Relaxed crystal structures

Bi12NiO20 (I23), relaxed in HSE06:
{"group": "I23", "cell": {"a": 10.208}, "sites": [["Bi", "24f", 0.0178, 0.1768, 0.3179], ["Ni", "2a", 0, 0, 0], ["O", "8c", 0.1952, 0.1952, 0.1952], ["O", "8c", 0.3981, 0.3981, 0.3981], ["O", "24f", 0.0125, 0.3666, 0.7436]]}

Bi4Tc3O12 (Aea2), relaxed in HSE06:
{"group": "Aea2", "cell": {"a": 5.501, "b": 33.252, "c": 5.547}, "sites": [["Bi", "8b", 0.0051, 0.0664, 0], ["Bi", "8b", 0.0321, 0.2118, 0.0635], ["Tc", "4a", 0, 0, 0.4432], ["Tc", "8b", 0.003, 0.3762, 0.9447], ["O", "8b", 0.0707, 0.1781, 0.4468], ["O", "8b", 0.0796, 0.4409, 0.9151], ["O", "8b", 0.1915, 0.3765, 0.6352], ["O", "8b", 0.2204, 0.1074, 0.7208], ["O", "8b", 0.2267, 0.2488, 0.7699], ["O", "8b", 0.2473, 0.0112, 0.188]]}

BiRuO4 (P1), relaxed in HSE06:
{"group": "P1", "cell": {"a": 3.796, "b": 5.479, "c": 7.509, "alpha": 86.61, "beta": 75.65, "gamma": 89.98}, "sites": [["Bi", "1a", 0, 0, 0], ["Bi", "1a", 0.3851, 0.5191, 0.306], ["Ru", "1a", 0.6048, 0.5224, 0.7997], ["Ru", "1a", 0.7748, 0.0517, 0.4619], ["O", "1a", 0.1044, 0.5214, 0.8018], ["O", "1a", 0.28, 0.0626, 0.4466], ["O", "1a", 0.4974, 0.6976, 0.0273], ["O", "1a", 0.5355, 0.2231, 0.9379], ["O", "1a", 0.6714, 0.8411, 0.6675], ["O", "1a", 0.7173, 0.368, 0.5651], ["O", "1a", 0.8588, 0.7899, 0.2889], ["O", "1a", 0.8848, 0.2644, 0.2251]]}

BiOsO4 (Cmcm), relaxed in HSE06:
{"group": "Cmcm", "cell": {"a": 3.844, "b": 14.87, "c": 5.507}, "sites": [["Bi", "4c", 0, 0.3121, 0.25], ["Os", "4c", 0, 0.0851, 0.25], ["O", "4a", 0, 0, 0], ["O", "4c", 0, 0.5931, 0.25], ["O", "8f", 0, 0.1873, 0.0164]]}

BiRuO4 (P1), relaxed in HSE06:
{"group": "P1", "cell": {"a": 6.665, "b": 6.671, "c": 7.496, "alpha": 99.78, "beta": 96.8, "gamma": 110.89}, "sites": [["Bi", "1a", 0, 0, 0], ["Bi", "1a", 0.0813, 0.5725, 0.2637], ["Bi", "1a", 0.528, 0.4456, 0.9707], ["Bi", "1a", 0.6072, 0.0405, 0.3055], ["Ru", "1a", 0.1484, 0.0936, 0.4587], ["Ru", "1a", 0.461, 0.9228, 0.7906], ["Ru", "1a", 0.6397, 0.5919, 0.459], ["Ru", "1a", 0.9762, 0.4314, 0.7916], ["O", "1a", 0.0295, 0.2011, 0.6512], ["O", "1a", 0.1198, 0.3784, 0.0084], ["O", "1a", 0.225, 0.9636, 0.2338], ["O", "1a", 0.2433, 0.6494, 0.7871], ["O", "1a", 0.2995, 0.9352, 0.5667], ["O", "1a", 0.3252, 0.0912, 0.918], ["O", "1a", 0.397, 0.3504, 0.5019], ["O", "1a", 0.4452, 0.6669, 0.2957], ["O", "1a", 0.631, 0.7871, 0.669], ["O", "1a", 0.6124, 0.9108, 0.0271], ["O", "1a", 0.6506, 0.3904, 0.2311], ["O", "1a", 0.6847, 0.2241, 0.8176], ["O", "1a", 0.8407, 0.5061, 0.5895], ["O", "1a", 0.9045, 0.6227, 0.9803], ["O", "1a", 0.8671, 0.8227, 0.386], ["O", "1a", 0.988, 0.1976, 0.2856]]}

BiFeO3 (R-3), relaxed in HSE06:
{"group": "R-3", "cell": {"a": 14.063, "c": 8.711}, "sites": [["Bi", "18f", 0.0227, 0.1844, 0.1372], ["Fe", "18f", 0.0201, 0.2657, 0.5334], ["O", "18f", 0.0049, 0.6463, 0.6137], ["O", "18f", 0.0359, 0.1623, 0.9002], ["O", "18f", 0.0771, 0.5517, 0.1563]]}

BiRuO4 (Cmcm), relaxed in HSE06:
{"group": "Cmcm", "cell": {"a": 3.83, "b": 14.68, "c": 5.491}, "sites": [["Bi", "4c", 0, 0.3136, 0.25], ["Ru", "4c", 0, 0.085, 0.25], ["O", "4a", 0, 0, 0], ["O", "4c", 0, 0.5936, 0.25], ["O", "8f", 0, 0.1872, 0.0162]]}

Bi2CuO4 (I4/mmm), relaxed in HSE06:
{"group": "I4/mmm", "cell": {"a": 3.926, "c": 12.386}, "sites": [["Bi", "4e", 0, 0, 0.3517], ["Cu", "2a", 0, 0, 0], ["O", "4c", 0, 0.5, 0], ["O", "4d", 0, 0.5, 0.25]]}

BiFeO3 (P21), relaxed in HSE06:
{"group": "P2_1", "cell": {"a": 5.847, "b": 14.63, "c": 5.82, "beta": 124.38}, "sites": [["Bi", "2a", 0.6949, 0.126, 0.294], ["Bi", "2a", 0.4153, 0.9278, 0.6128], ["Bi", "2a", 1.0206, 0.2696, 1.0479], ["Fe", "2a", 0.0682, -0.012, -0.0599], ["Fe", "2a", 0.3766, 0.1277, 0.6057], ["Fe", "2a", 0.6608, 0.819, 0.2827], ["O", "2a", 0.2003, 0.0422, 0.2908], ["O", "2a", 0.7001, 0.041, 0.7498], ["O", "2a", 0.2543, 0.0408, 0.7965], ["O", "2a", 0.8233, 0.878, 0.6482], ["O", "2a", 0.3057, 0.8784, 0.1486], ["O", "2a", 0.781, 0.8696, 0.083], ["O", "2a", 0.5567, 0.2096, 0.9367], ["O", "2a", 0.5014, 0.2117, 0.4214], ["O", "2a", 1.0561, 0.2143, 0.4655]]}

BiOsO4 (P21/c), relaxed in HSE06:
{"group": "P2_1/c", "cell": {"a": 7.671, "b": 5.507, "c": 7.673, "beta": 104.41}, "sites": [["Bi", "4e", 0.1251, 0.245, 0.4062], ["Os", "4e", 0.3302, 0.749, 0.2074], ["O", "4e", 0.124, 0.5152, 0.1628], ["O", "4e", 0.1274, -0.0184, 0.1496], ["O", "4e", 0.3142, 0.7202, 0.9534], ["O", "4e", 0.4987, 0.0035, 0.7654]]}

BiRuO4 (P-1), relaxed in HSE06:
{"group": "P-1", "cell": {"a": 5.321, "b": 8.577, "c": 8.181, "alpha": 75.27, "beta": 101.18, "gamma": 89.82}, "sites": [["Bi", "2i", 0.0948, 0.9195, 0.3469], ["Bi", "2i", 0.1925, 0.3983, 0.4072], ["Ru", "2i", 0.0013, 0.3252, -0.0003], ["Ru", "2i", 0.4982, 0.8297, -0.0015], ["O", "2i", 0.4246, 0.9669, 0.1355], ["O", "2i", 0.8545, 0.1458, 0.1377], ["O", "2i", 0.8477, 0.7883, 0.1341], ["O", "2i", 0.9341, 0.4638, 0.1487], ["O", "2i", 0.3395, 0.6559, 0.1316], ["O", "2i", 0.3409, 0.2815, 0.1323], ["O", "2i", 0.1797, 0.1171, 0.494], ["O", "2i", 0.1305, 0.6369, 0.4801]]}

BiOsO4 (P-1), relaxed in HSE06:
{"group": "P-1", "cell": {"a": 5.332, "b": 8.421, "c": 8.322, "alpha": 75.85, "beta": 99.95, "gamma": 89.86}, "sites": [["Bi", "2i", 0.0827, 0.9251, 0.3378], ["Bi", "2i", 0.1999, 0.3948, 0.414], ["Os", "2i", -0.0001, 0.3498, 1.0001], ["Os", "2i", 0.4999, 0.8235, 0.9972], ["O", "2i", 0.4233, 0.9659, 0.1339], ["O", "2i", 0.8523, 0.1562, 0.131], ["O", "2i", 0.8491, 0.784, 0.1241], ["O", "2i", 0.92, 0.4588, 0.1722], ["O", "2i", 0.3402, 0.6418, 0.1249], ["O", "2i", 0.3373, 0.2961, 0.1303], ["O", "2i", 0.1858, 0.1131, 0.4959], ["O", "2i", 0.1193, 0.6428, 0.469]]}

BiFeO3 (Pm), relaxed in HSE06:
{"group": "Pm", "cell": {"a": 3.844, "b": 3.669, "c": 4.85, "beta": 94.58}, "sites": [["Bi", "1a", 0, 0, 0], ["Fe", "1b", 0.4187, 0.5, 0.5785], ["O", "1a", 0.4147, 0, 0.7256], ["O", "1b", 0.3579, 0.5, 0.1999], ["O", "1b", 0.9221, 0.5, 0.7077]]}
